Relaxed structures from a DFT study of a Si vacancy near the interface of HfO2/SiO2 on Si0.75Ge0.25(001) strained to Si

They can include metastable forms and reference structures, such as a clean host or a free molecule. Learned potentials proposed many of the starting structures, and made any amorphous part.

A periodic cell (Ge22H4Hf33O130Si99, charge -4), relaxed in r2SCAN:
288
Lattice="10.8885 0 0 0 10.8885 0 1.0626 -0.3853 38.1647" pbc="T T T"
O 2.79 2.779 0.127
O 8.25 8.148 0.146
Si 9.426 9.274 0.214
Si 4.003 3.869 0.258
Si 1.947 7.061 0.298
Si 4.019 9.4 0.321
Si 1.543 1.761 0.374
Si 7.141 6.993 0.409
Si 7.448 1.795 0.503
Si 9.087 3.567 0.519
Si 0.187 8.132 1.513
Ge 2.768 0.061 1.58
Si 5.622 2.766 1.629
Si 8.459 0.049 1.66
Ge 8.235 5.394 1.743
Si 3.009 5.512 1.661
Ge 5.533 8.18 1.665
Ge 10.895 2.755 1.81
Si 4.237 1.377 2.972
Ge 1.501 4.216 3.033
Si 9.745 6.788 2.98
Si 1.456 9.515 2.995
Ge 6.966 9.614 3.004
Si 6.854 4.089 3.149
Si 4.274 6.802 3.141
Si 9.698 1.29 3.212
Si 5.551 0.038 4.407
Ge 2.871 2.732 4.394
Si 2.846 8.194 4.399
Ge 8.343 8.15 4.38
Si 8.271 2.715 4.459
Si 0.131 5.508 4.463
Si 5.587 5.456 4.541
Si 0.191 10.832 4.5
Si 1.521 1.358 5.835
Si 6.9 1.371 5.792
Si 4.196 4.095 5.826
Si 9.661 4.094 5.809
Si 6.979 6.812 5.85
Si 1.497 6.85 5.789
Si 4.22 9.54 5.799
Si 9.675 9.511 5.814
Si 2.898 0.031 7.201
Ge 8.281 -0.003 7.166
Ge 5.532 2.704 7.204
Si 11.02 2.722 7.184
Ge 2.829 5.468 7.193
Si 8.341 5.464 7.217
Ge 11.003 8.14 7.216
Si 5.59 8.175 7.187
Si 4.203 1.344 8.649
Si 9.657 1.366 8.559
Si 1.46 4.087 8.579
Ge 6.932 4.105 8.591
Si 4.252 6.799 8.571
Si 6.936 9.517 8.583
Ge 1.504 9.562 8.593
Si 9.664 6.792 8.654
Si 5.632 -0.003 9.973
Si 10.955 0.001 9.953
Ge 8.285 2.675 10.004
Si 2.841 2.779 9.951
Si 11.02 5.412 10.005
Si 5.553 5.454 9.983
Ge 2.901 8.151 9.99
Si 8.284 8.184 9.979
Si 1.421 1.401 11.219
Si 9.559 4.154 11.348
Si 6.975 6.771 11.306
Si 4.305 9.53 11.338
Si 6.868 1.357 11.449
Si 4.271 4.026 11.381
Si 1.51 6.781 11.371
Si 9.616 9.557 11.407
Ge 2.881 0.097 12.537
Ge 10.871 2.671 12.638
Si 2.95 5.466 12.714
Si 11.011 8.149 12.704
Si 5.74 2.862 12.845
Ge 8.033 5.27 12.822
Ge 5.653 8.114 12.76
Si 8.243 0.017 12.86
Ge 1.47 4.062 13.904
Si 1.566 9.56 13.867
Si 4.28 1.357 13.997
Si 9.607 6.775 13.967
Si 4.379 6.67 14.213
Si 9.497 1.457 14.265
Ge 6.982 9.479 14.367
Si 2.611 2.483 15.184
Si 10.815 5.244 15.222
Si 0.451 0.203 15.304
Si 3.255 8.64 15.286
Si 4.972 10.392 15.335
O 7.057 4.097 15.522
Si 6.115 5.465 15.569
Si 8.268 7.792 15.619
O 1.521 1.373 15.725
Si 8.415 3.179 15.775
O 9.726 4.175 15.898
O 7.105 6.695 15.945
H 0.7 5.904 16.3
O 3.057 3.334 16.509
O 11.171 10.221 16.701
H 5.167 -0.091 16.762
O 2.452 8.564 16.757
O 5.217 5.27 16.922
O 8.921 8.056 17.127
Si 1.282 9.306 17.614
Si 7.945 2.697 18.084
Si 2.605 3.373 18.055
O 1.099 3.993 18.218
O 10.021 5.89 18.211
O 6.46 3.366 18.307
Si 5.349 4.548 18.346
Si 9.803 7.486 18.37
O 11.249 8.209 18.361
O 2.67 1.856 18.577
O 9.304 3.413 18.702
O 2.004 10.209 18.744
O 3.83 4.155 18.802
Si 10.544 4.479 18.832
O 7.727 1.31 18.907
Si 2.092 0.72 19.541
O 5.968 5.541 19.468
O 9.081 7.771 19.823
O 0.597 1.232 19.945
O 6.771 10.006 20.05
Si 7.636 0.481 20.306
O 10.786 4.715 20.401
O 9.212 0.174 20.652
O 3.01 0.558 20.848
Si 6.424 5.133 20.975
Si 10.494 0.982 21.177
O 7.86 4.446 21.207
Si 9.236 7.962 21.433
Hf 6.042 8.745 21.381
O 5.302 4.103 21.573
O 4.178 8.132 21.583
O 7.093 1.195 21.652
O 3.242 5.712 21.748
O 6.444 6.592 21.689
O 10.363 8.933 21.905
O 10.117 2.358 22.018
Hf 9.729 4.408 21.982
O 2.834 3.126 22.203
O 9.358 6.519 22.22
O 1.647 7.747 22.229
O 7.88 8.509 22.217
Si 3.884 4.335 22.28
O 11.284 0.275 22.41
Si 3.12 7.202 22.367
Hf 3.125 1.031 22.747
O 5.486 10.149 22.679
O 11.304 4.765 23.268
Hf 0.833 9.224 23.293
O 2.765 9.978 23.421
Hf 7.614 6.617 23.514
Hf 6.623 0.817 23.584
O 4.839 1.791 23.59
O 1.688 1.795 23.892
O 3.867 4.539 23.943
O 6.484 4.965 23.949
O 3.503 7.229 24.016
Hf 10.512 1.525 24.083
O 8.47 1.944 24.1
O 8.885 4.827 24.093
O 5.955 7.601 24.223
Hf 1.88 3.817 24.3
Hf 4.553 9.234 24.383
Hf 10.472 6.012 24.838
O 11.546 7.827 24.803
O 8.84 7.424 24.901
O 10.785 10.61 24.86
O 6.42 10.119 24.961
Hf 5.059 5.897 25.105
Hf 7.502 3.57 25.158
O 3.968 0.184 25.393
O 11.036 3.015 25.388
O 6.54 1.704 25.532
O 1.436 5.464 25.53
Hf 4.525 2.198 25.821
O 2.712 3.038 26.024
O 5.579 3.992 26.083
O 3.714 8.629 26.15
Hf 2.165 7.274 26.205
O 6.79 6.219 26.411
O 3.761 5.967 26.619
O 9.931 5.937 26.734
O 8.771 9.719 26.656
Hf 8.456 7.588 26.927
Hf 10.649 10.405 26.934
Hf 6.809 10.514 26.902
O 7.998 3.718 27.048
O 1.632 0.746 27.132
O 1.385 9.09 27.099
O 10.02 1.421 27.189
Hf 3.278 10.364 27.183
Hf 1.013 2.642 27.307
O 4.571 1.298 27.597
O 6.897 8.616 27.739
Hf 6.565 4.996 28.041
O 1.943 6.837 28.225
O 10.095 7.866 28.194
O 7.241 1.111 28.253
O 10.407 3.846 28.366
Hf 8.872 2.436 28.478
O 2.261 3.775 28.482
O 4.94 3.88 28.723
Hf 3.475 5.456 28.656
O 8.141 6.09 28.712
Hf 10.067 5.8 28.881
O 5.213 6.559 28.894
O 10.674 10.297 29.026
Hf 0.906 8.485 29.164
O 2.9 9.63 29.158
Hf 5.579 1.913 29.321
Hf 5.609 8.595 29.292
O 7.303 3.418 29.535
O 0.911 1.866 29.572
O 5.422 -0.175 29.963
O 3.706 1.601 30.129
O 11.128 6.898 30.309
O 9.236 1.827 30.401
Hf 2.326 3.012 30.367
O 7.222 8.401 30.388
O 2.886 5.154 30.537
Hf 10.876 0.472 30.734
Hf 3.63 10.464 30.789
O 9.538 4.63 30.925
O 4.469 8.595 31.122
O 0.88 9.362 31.074
O 5.835 2.562 31.425
Hf 7.907 3.235 31.504
O 1.904 0.857 31.82
O 1.048 3.736 31.857
Si 7.617 8.479 31.93
Si 10.554 4.518 32.16
O 7.085 4.934 32.222
O 9.098 7.916 32.183
O 3.476 3.432 32.259
Hf 11.08 7.877 32.269
O 2.367 7.251 32.41
O 9.86 0.104 32.453
O 7.411 9.994 32.462
Hf 2.488 5.232 32.597
Si 4.803 2.642 32.675
O 7.805 1.74 32.805
O 11.172 5.845 32.832
O 6.5 7.607 32.833
O 3.184 9.867 32.958
Si 8.379 0.262 33.067
O 4.212 1.161 33.068
O 4.719 5.966 33.074
Hf 4.056 7.982 33.055
Si 2.703 0.5 33.202
Si 6.37 5.975 33.189
O 9.76 3.591 33.27
O 5.401 3.339 34.035
O 11.113 8.734 34.083
O 1.876 0.811 34.52
O 2.423 5.21 34.574
O 7.151 5.877 34.634
O 8.222 0.074 34.702
Si 9.945 3.449 34.914
O 3.423 7.624 34.976
O 11.474 2.92 35.285
O 9.225 7.47 35.416
O 8.765 2.506 35.462
O 3.451 2.556 35.538
Si 5.078 2.812 35.549
O 9.577 4.918 35.473
Si 10.724 8.141 35.515
Si 1.916 1.99 35.632
Si 8.431 6.075 35.614
Si 2.438 6.474 35.576
Si 7.771 1.24 35.716
O 6.159 1.579 35.691
O 11.812 7.003 35.876
O 5.406 3.79 36.821
O 10.766 9.205 36.785
O 1.808 1.285 37.09
O 2.815 5.878 37.06
O 7.79 6.012 37.112
O 8.081 0.753 37.223
H 5.738 9.591 37.283
H 10.665 3.616 37.374
O 3.965 7.923 38.007

A periodic cell (Ge22H4Hf33O130Si99), relaxed in r2SCAN:
288
Lattice="10.8885 0 0 0 10.8885 0 1.0626 -0.3853 38.1647" pbc="T T T"
O 2.83 2.764 0.076
O 8.294 8.132 0.121
Si 4.039 3.858 0.218
Si 9.463 9.264 0.194
Si 1.584 1.744 0.322
Si 1.985 7.051 0.288
Si 4.051 9.384 0.266
Si 7.19 6.975 0.392
Si 7.492 1.794 0.48
Si 9.128 3.565 0.475
Ge 2.812 0.05 1.531
Si 0.227 8.129 1.489
Si 8.501 0.044 1.628
Si 5.665 2.768 1.597
Si 3.058 5.502 1.632
Ge 5.569 8.175 1.614
Ge 8.283 5.379 1.721
Ge 0.051 2.749 1.754
Si 4.279 1.372 2.921
Si 9.784 6.78 2.942
Ge 1.538 4.208 2.983
Si 1.5 9.517 2.956
Ge 6.999 9.607 2.954
Si 6.896 4.085 3.128
Si 4.318 6.805 3.1
Si 9.748 1.291 3.166
Ge 2.914 2.731 4.336
Ge 8.377 8.146 4.326
Si 5.593 0.038 4.354
Si 8.325 2.707 4.421
Si 0.174 5.503 4.415
Si 2.889 8.196 4.356
Si 5.629 5.47 4.505
Si 0.238 10.838 4.455
Si 6.95 1.358 5.743
Si 1.53 6.853 5.733
Si 9.714 9.505 5.746
Si 4.26 9.554 5.747
Si 1.574 1.364 5.782
Si 4.23 4.101 5.768
Si 9.713 4.095 5.767
Si 7.019 6.827 5.814
Ge 8.329 -0.027 7.111
Ge 5.579 2.709 7.126
Si 11.085 2.727 7.133
Ge 2.858 5.475 7.132
Si 5.624 8.201 7.14
Si 2.939 0.038 7.154
Si 8.39 5.471 7.164
Ge 11.043 8.152 7.154
Si 9.735 1.334 8.469
Si 1.512 4.101 8.54
Ge 6.97 4.108 8.513
Si 4.251 6.84 8.492
Ge 1.537 9.572 8.537
Si 4.258 1.369 8.578
Si 9.704 6.809 8.592
Si 6.974 9.524 8.553
Si 5.652 0.02 9.92
Si 11.014 0.005 9.917
Ge 8.352 2.641 9.862
Si 2.909 2.785 9.9
Si 5.564 5.487 9.852
Si 11.078 5.462 9.942
Si 8.336 8.183 9.945
Ge 2.913 8.175 9.952
Si 1.514 1.405 11.166
Si 9.662 4.068 11.191
Si 6.91 6.8 11.219
Si 4.287 4.149 11.303
Si 4.331 9.557 11.283
Si 6.999 1.332 11.353
Si 1.537 6.807 11.362
Si 9.657 9.562 11.367
Ge 2.966 0.138 12.527
Ge 8.053 5.187 12.526
Ge 10.996 2.696 12.556
Si 5.841 2.932 12.61
Si 3 5.542 12.733
Si 10.979 8.128 12.691
Ge 5.645 8.155 12.712
Si 8.301 -0.002 12.846
Ge 1.52 4.116 13.886
Si 1.556 9.603 13.864
Si 4.398 1.474 14.023
Si 9.483 6.699 13.963
Si 9.578 1.533 14.113
Si 4.406 6.79 14.245
Ge 6.972 9.449 14.345
Si 2.669 2.552 15.182
Si 10.836 5.276 15.191
Si 0.461 0.291 15.271
Si 3.229 8.763 15.337
Si 5.024 10.466 15.349
O 7.217 4.376 15.354
Si 8.484 3.285 15.462
Si 6.338 5.789 15.578
Si 8.013 7.583 15.604
O 1.619 1.385 15.654
O 9.803 4.17 15.88
H 0.681 6.034 16.231
O 3.105 3.322 16.546
O 8.091 2.303 16.699
O 11.128 10.358 16.68
H 5.282 -0.029 16.766
O 2.404 8.707 16.795
O 5.494 5.6 16.971
O 8.696 7.828 17.114
Si 1.193 9.431 17.634
Si 2.648 3.424 18.093
Si 7.874 2.723 18.248
O 1.115 3.996 18.213
O 10.076 5.887 18.218
O 6.494 3.565 18.287
Si 5.403 4.749 18.339
Si 9.711 7.458 18.341
O 11.08 8.323 18.27
O 9.277 3.434 18.702
O 3.866 4.338 18.699
O 2.742 1.959 18.759
Si 10.555 4.464 18.837
O 1.893 10.319 18.8
O 7.509 1.436 19.121
O 5.95 5.669 19.549
Si 2.079 0.798 19.661
O 8.983 7.719 19.801
O 0.593 1.346 20.056
O 6.718 10.028 20.153
Si 7.582 0.503 20.423
O 10.794 4.688 20.411
O 9.181 0.232 20.612
O 2.941 0.561 21.006
Si 6.419 5.181 21.023
Si 10.431 1.034 21.22
O 7.864 4.511 21.245
Si 9.213 7.971 21.394
Hf 6.034 8.77 21.487
O 5.315 4.128 21.616
O 10.396 8.925 21.739
O 7.117 1.178 21.807
O 3.284 5.729 21.832
O 6.42 6.639 21.754
Hf 9.75 4.452 22.003
O 4.181 8.201 22.049
O 10.051 2.399 22.087
O 7.889 8.56 22.243
O 2.872 3.118 22.322
O 9.343 6.561 22.25
O 1.581 7.671 22.308
Si 3.914 4.336 22.362
O 11.1 0.265 22.485
Si 3.044 7.158 22.536
O 5.421 10.25 22.736
Hf 3.161 1.008 22.924
O 11.319 4.8 23.32
Hf 0.721 9.209 23.277
O 2.613 9.932 23.439
Hf 7.616 6.625 23.537
Hf 6.603 0.827 23.693
O 4.917 1.922 23.732
O 1.621 1.791 23.901
O 3.865 4.565 24.02
O 6.498 4.984 23.992
Hf 10.461 1.515 24.119
O 8.888 4.852 24.131
O 8.434 1.958 24.176
O 3.374 7.179 24.211
O 5.906 7.599 24.238
Hf 1.868 3.803 24.342
Hf 4.463 9.174 24.294
O 11.499 7.803 24.818
Hf 10.46 6.013 24.912
O 10.654 10.572 24.885
O 8.776 7.449 24.973
O 6.245 10.129 25.051
O 3.737 0.305 25.222
Hf 7.527 3.582 25.181
Hf 5.062 5.897 25.152
O 11.02 3.047 25.419
O 1.406 5.453 25.642
O 6.597 1.65 25.702
Hf 4.558 2.172 25.868
O 2.736 2.986 26.067
O 5.608 3.984 26.1
Hf 2.182 7.295 26.176
O 3.736 8.75 26.196
O 6.73 6.243 26.486
O 3.785 6.001 26.675
O 8.621 9.75 26.691
O 9.816 5.969 26.784
Hf 6.837 -0.267 26.918
Hf 10.542 10.397 26.945
O 1.471 0.751 27.004
Hf 8.319 7.567 26.96
O 1.298 9.095 27.03
O 8.017 3.732 27.073
Hf 3.038 10.453 27.066
O 9.94 1.428 27.189
Hf 0.955 2.69 27.32
O 4.706 0.875 27.511
O 6.51 8.793 27.715
Hf 6.528 4.891 28.057
O 1.967 6.883 28.235
O 9.988 7.921 28.19
O 7.279 1.109 28.351
O 10.407 3.884 28.366
Hf 8.894 2.466 28.538
O 2.254 3.767 28.481
O 4.917 3.654 28.624
Hf 3.398 5.444 28.657
O 8.04 6.146 28.716
Hf 9.972 5.824 28.918
O 5.241 6.366 29.01
O 2.783 9.699 29.029
O 10.636 10.31 29.029
Hf 0.85 8.486 29.138
Hf 5.608 1.86 29.359
O 0.935 1.84 29.502
Hf 5.773 8.307 29.545
O 7.312 3.44 29.562
O 5.421 10.462 29.816
O 3.739 1.485 30.052
O 11.087 6.908 30.276
O 9.29 1.855 30.434
Hf 2.364 2.943 30.358
O 2.913 5.088 30.541
O 7.391 8.181 30.519
Hf 10.908 0.462 30.742
Hf 3.62 10.341 30.679
O 9.544 4.643 30.891
O 4.411 8.447 31.047
O 0.924 9.336 31.046
O 5.857 2.48 31.394
Hf 7.936 3.216 31.552
O 1.954 0.832 31.754
O 1.058 3.662 31.808
Si 10.579 4.478 32.111
Si 7.715 8.376 32.09
O 3.503 3.352 32.227
O 7.073 4.903 32.217
Hf 11.167 7.842 32.297
O 9.885 0.064 32.432
O 2.394 7.187 32.415
O 9.174 7.811 32.357
O 7.465 9.923 32.464
Hf 2.516 5.158 32.613
Si 4.836 2.575 32.666
O 7.808 1.677 32.782
O 11.235 5.786 32.782
O 6.5 7.563 32.902
O 3.215 9.812 32.857
O 4.266 1.09 33.038
Si 8.411 0.217 33.074
Si 2.752 0.45 33.144
O 4.721 5.916 33.088
Hf 4.054 7.925 33.115
O 9.75 3.56 33.205
Si 6.371 5.91 33.232
O 5.44 3.298 33.999
O 11.195 8.7 34.085
O 1.92 0.757 34.457
O 2.435 5.161 34.575
O 7.179 5.809 34.646
O 8.259 0.035 34.697
Si 9.969 3.408 34.867
O 3.413 7.574 34.971
O 11.497 2.86 35.201
O 8.776 2.48 35.406
O 9.63 4.888 35.408
O 9.252 7.443 35.386
O 3.479 2.519 35.473
Si 5.106 2.774 35.524
Si 10.751 8.113 35.513
Si 1.947 1.94 35.575
Si 8.481 6.035 35.603
Si 2.432 6.415 35.594
Si 7.794 1.211 35.702
O 6.182 1.539 35.657
O 11.814 6.95 35.874
O 5.437 3.77 36.775
O 10.803 9.188 36.762
O 1.846 1.252 37.038
O 2.834 5.838 37.064
O 7.861 5.961 37.102
O 8.111 0.745 37.207
H 5.764 9.571 37.222
H 10.691 3.619 37.324
O 3.996 7.904 37.959

A periodic cell (Ge22H4Hf33O130Si99, charge -1, net moment 1 μB), relaxed in r2SCAN:
288
Lattice="10.8885 0 0 0 10.8885 0 1.0626 -0.3853 38.1647" pbc="T T T"
O 2.829 2.764 0.055
O 8.296 8.134 0.1
Si 4.037 3.858 0.221
Si 9.464 9.267 0.198
Si 1.585 1.745 0.325
Si 1.985 7.053 0.296
Si 4.052 9.383 0.27
Si 7.192 6.979 0.394
Si 7.489 1.794 0.487
Si 9.127 3.564 0.477
Ge 2.813 0.051 1.533
Si 0.227 8.132 1.494
Si 8.499 0.044 1.633
Si 5.661 2.768 1.6
Si 3.056 5.5 1.636
Ge 5.572 8.177 1.618
Ge 8.288 5.385 1.719
Ge 0.053 2.752 1.755
Si 4.276 1.373 2.929
Ge 1.539 4.208 2.993
Si 9.787 6.785 2.952
Si 1.501 9.52 2.961
Ge 7 9.607 2.965
Si 6.899 4.089 3.123
Si 4.321 6.804 3.104
Si 9.749 1.293 3.168
Ge 2.914 2.73 4.349
Ge 8.38 8.149 4.34
Si 5.592 0.039 4.364
Si 8.324 2.713 4.42
Si 0.178 5.506 4.425
Si 2.891 8.197 4.36
Si 5.635 5.467 4.505
Si 0.238 10.841 4.46
Si 6.949 1.367 5.745
Si 1.539 6.856 5.744
Si 1.567 1.365 5.795
Si 4.238 4.102 5.773
Si 9.709 4.098 5.773
Si 7.02 6.822 5.822
Si 4.26 9.55 5.758
Si 9.716 9.515 5.758
Ge 8.327 -0.009 7.119
Ge 5.583 2.713 7.141
Si 11.076 2.732 7.144
Ge 2.875 5.477 7.139
Si 2.939 0.039 7.162
Si 8.39 5.471 7.178
Si 5.627 8.193 7.15
Ge 11.044 8.154 7.16
Si 9.715 1.357 8.496
Si 1.518 4.106 8.536
Ge 6.972 4.109 8.537
Si 4.272 6.823 8.521
Si 6.976 9.529 8.549
Ge 1.537 9.571 8.545
Si 4.256 1.368 8.588
Si 9.708 6.814 8.601
Si 5.657 0.016 9.922
Si 11.004 0.011 9.914
Ge 8.345 2.666 9.921
Si 2.907 2.793 9.903
Si 5.588 5.479 9.906
Si 11.087 5.457 9.941
Si 8.328 8.191 9.942
Ge 2.918 8.167 9.953
Si 1.502 1.409 11.158
Si 9.653 4.137 11.225
Si 4.298 4.108 11.332
Si 6.974 6.79 11.252
Si 4.329 9.552 11.281
Si 6.96 1.335 11.379
Si 1.541 6.806 11.365
Si 9.655 9.566 11.365
Ge 2.928 0.112 12.515
Ge 10.982 2.71 12.541
Ge 8.084 5.221 12.646
Si 5.76 2.844 12.704
Si 3.002 5.524 12.725
Ge 5.649 8.146 12.7
Si 10.998 8.151 12.694
Si 8.286 -0.004 12.839
Ge 1.518 4.107 13.885
Si 9.535 6.746 13.943
Si 1.55 9.607 13.862
Si 4.327 1.398 14.004
Si 9.562 1.538 14.095
Si 4.404 6.776 14.232
Ge 6.965 9.442 14.343
Si 2.644 2.521 15.175
Si 10.84 5.289 15.178
Si 0.437 0.292 15.265
Si 3.221 8.739 15.325
Si 5.002 10.432 15.345
Si 8.47 3.297 15.438
O 7.17 4.343 15.443
Si 6.345 5.788 15.557
Si 8.035 7.579 15.579
O 1.562 1.405 15.701
O 9.781 4.197 15.861
H 0.697 5.995 16.249
O 3.119 3.299 16.533
O 8.124 2.3 16.696
O 11.104 10.342 16.674
H 5.244 -0.044 16.762
O 2.389 8.691 16.793
O 5.504 5.648 16.976
O 8.685 7.824 17.121
Si 1.181 9.425 17.616
Si 2.666 3.422 18.072
Si 7.89 2.733 18.228
O 1.132 3.995 18.216
O 10.083 5.889 18.231
O 6.519 3.592 18.294
Si 5.417 4.768 18.315
Si 9.707 7.458 18.33
O 11.073 8.329 18.289
O 9.293 3.432 18.715
O 3.883 4.337 18.681
O 2.756 1.966 18.768
Si 10.57 4.464 18.824
O 1.885 10.322 18.785
O 7.515 1.453 19.12
Si 2.079 0.797 19.64
O 5.94 5.679 19.553
O 8.98 7.712 19.805
O 0.597 1.351 20.052
O 6.724 10.037 20.15
Si 7.586 0.515 20.411
O 10.808 4.686 20.408
O 9.182 0.235 20.618
O 2.935 0.555 20.997
Si 6.414 5.179 21.014
Si 10.437 1.036 21.212
O 7.863 4.518 21.253
Si 9.212 7.966 21.39
Hf 6.04 8.763 21.465
O 5.317 4.123 21.618
O 7.117 1.184 21.802
O 3.285 5.729 21.833
O 6.413 6.633 21.761
O 10.387 8.926 21.752
Hf 9.755 4.453 21.983
O 10.055 2.398 22.088
O 4.188 8.201 22.066
O 7.883 8.552 22.239
O 2.868 3.12 22.318
O 9.348 6.56 22.258
O 1.585 7.674 22.305
Si 3.914 4.334 22.357
O 11.11 0.268 22.478
Si 3.045 7.157 22.537
O 5.436 10.238 22.727
Hf 3.152 1.007 22.905
O 11.317 4.799 23.319
Hf 0.723 9.211 23.273
O 2.618 9.934 23.437
Hf 7.613 6.614 23.53
Hf 6.603 0.824 23.679
O 4.912 1.912 23.721
O 1.622 1.791 23.899
O 3.865 4.559 24.018
O 6.496 4.975 23.996
Hf 10.462 1.516 24.108
O 8.885 4.849 24.137
O 8.434 1.954 24.176
O 3.371 7.173 24.212
O 5.906 7.588 24.25
Hf 1.867 3.803 24.337
Hf 4.47 9.166 24.282
O 11.498 7.805 24.815
Hf 10.458 6.014 24.903
O 10.655 10.573 24.88
O 8.77 7.446 24.97
O 6.245 10.126 25.045
O 3.738 0.301 25.225
Hf 7.529 3.578 25.179
Hf 5.061 5.89 25.153
O 11.02 3.044 25.416
O 1.403 5.453 25.639
O 6.593 1.648 25.695
Hf 4.555 2.167 25.856
O 2.735 2.985 26.065
O 5.607 3.979 26.105
Hf 2.182 7.294 26.171
O 3.735 8.747 26.189
O 6.728 6.241 26.49
O 3.782 5.998 26.675
O 8.622 9.75 26.687
O 9.816 5.971 26.779
Hf 6.839 -0.265 26.909
Hf 10.544 10.397 26.939
O 1.472 0.749 27.003
Hf 8.318 7.564 26.954
O 1.298 9.094 27.027
O 8.017 3.731 27.073
Hf 3.041 10.45 27.06
O 9.941 1.427 27.189
Hf 0.957 2.689 27.315
O 4.705 0.879 27.509
O 6.506 8.798 27.712
Hf 6.528 4.89 28.058
O 1.967 6.883 28.232
O 9.987 7.922 28.187
O 7.279 1.11 28.345
O 10.408 3.884 28.361
Hf 8.895 2.466 28.536
O 2.253 3.768 28.478
O 4.916 3.661 28.633
Hf 3.399 5.445 28.657
O 8.042 6.144 28.715
Hf 9.974 5.825 28.913
O 5.241 6.37 29.009
O 2.786 9.699 29.027
O 10.637 10.311 29.025
Hf 0.85 8.486 29.135
Hf 5.608 1.859 29.357
O 0.936 1.84 29.5
Hf 5.771 8.311 29.542
O 7.313 3.439 29.56
O 5.422 10.468 29.817
O 3.737 1.486 30.048
O 11.088 6.908 30.271
O 9.291 1.854 30.431
Hf 2.364 2.946 30.356
O 2.91 5.089 30.539
O 7.39 8.185 30.513
Hf 10.909 0.462 30.739
Hf 3.619 10.344 30.678
O 9.546 4.642 30.886
O 4.411 8.451 31.044
O 0.923 9.335 31.043
O 5.856 2.481 31.391
Hf 7.937 3.217 31.551
O 1.954 0.83 31.75
O 1.057 3.66 31.807
Si 10.579 4.477 32.109
Si 7.715 8.375 32.085
O 3.504 3.353 32.223
O 7.072 4.904 32.211
O 9.175 7.809 32.346
Hf 11.168 7.843 32.299
O 9.885 0.065 32.428
O 2.394 7.187 32.412
O 7.468 9.922 32.46
Hf 2.516 5.158 32.616
Si 4.836 2.575 32.666
O 7.807 1.674 32.773
O 11.237 5.786 32.777
O 6.501 7.563 32.895
O 3.213 9.811 32.854
O 4.266 1.088 33.027
Si 8.412 0.217 33.073
Si 2.75 0.45 33.142
O 4.722 5.917 33.083
Hf 4.054 7.925 33.116
O 9.746 3.562 33.199
Si 6.373 5.91 33.23
O 5.441 3.297 33.996
O 11.189 8.706 34.08
O 1.918 0.757 34.453
O 2.44 5.165 34.574
O 7.181 5.81 34.641
O 8.258 0.037 34.694
Si 9.968 3.409 34.867
O 3.413 7.576 34.966
O 11.498 2.862 35.187
O 8.773 2.481 35.394
O 9.629 4.891 35.399
O 9.251 7.446 35.373
O 3.479 2.52 35.457
Si 5.106 2.775 35.526
Si 10.748 8.118 35.513
O 6.182 1.537 35.648
Si 1.947 1.941 35.575
Si 8.481 6.038 35.605
Si 2.432 6.417 35.598
Si 7.794 1.212 35.705
O 11.811 6.949 35.856
O 5.437 3.771 36.771
O 10.807 9.191 36.758
O 1.845 1.253 37.033
O 2.83 5.843 37.064
O 7.859 5.966 37.098
O 8.115 0.749 37.205
H 5.762 9.568 37.222
H 10.679 3.601 37.315
O 3.999 7.9 37.954
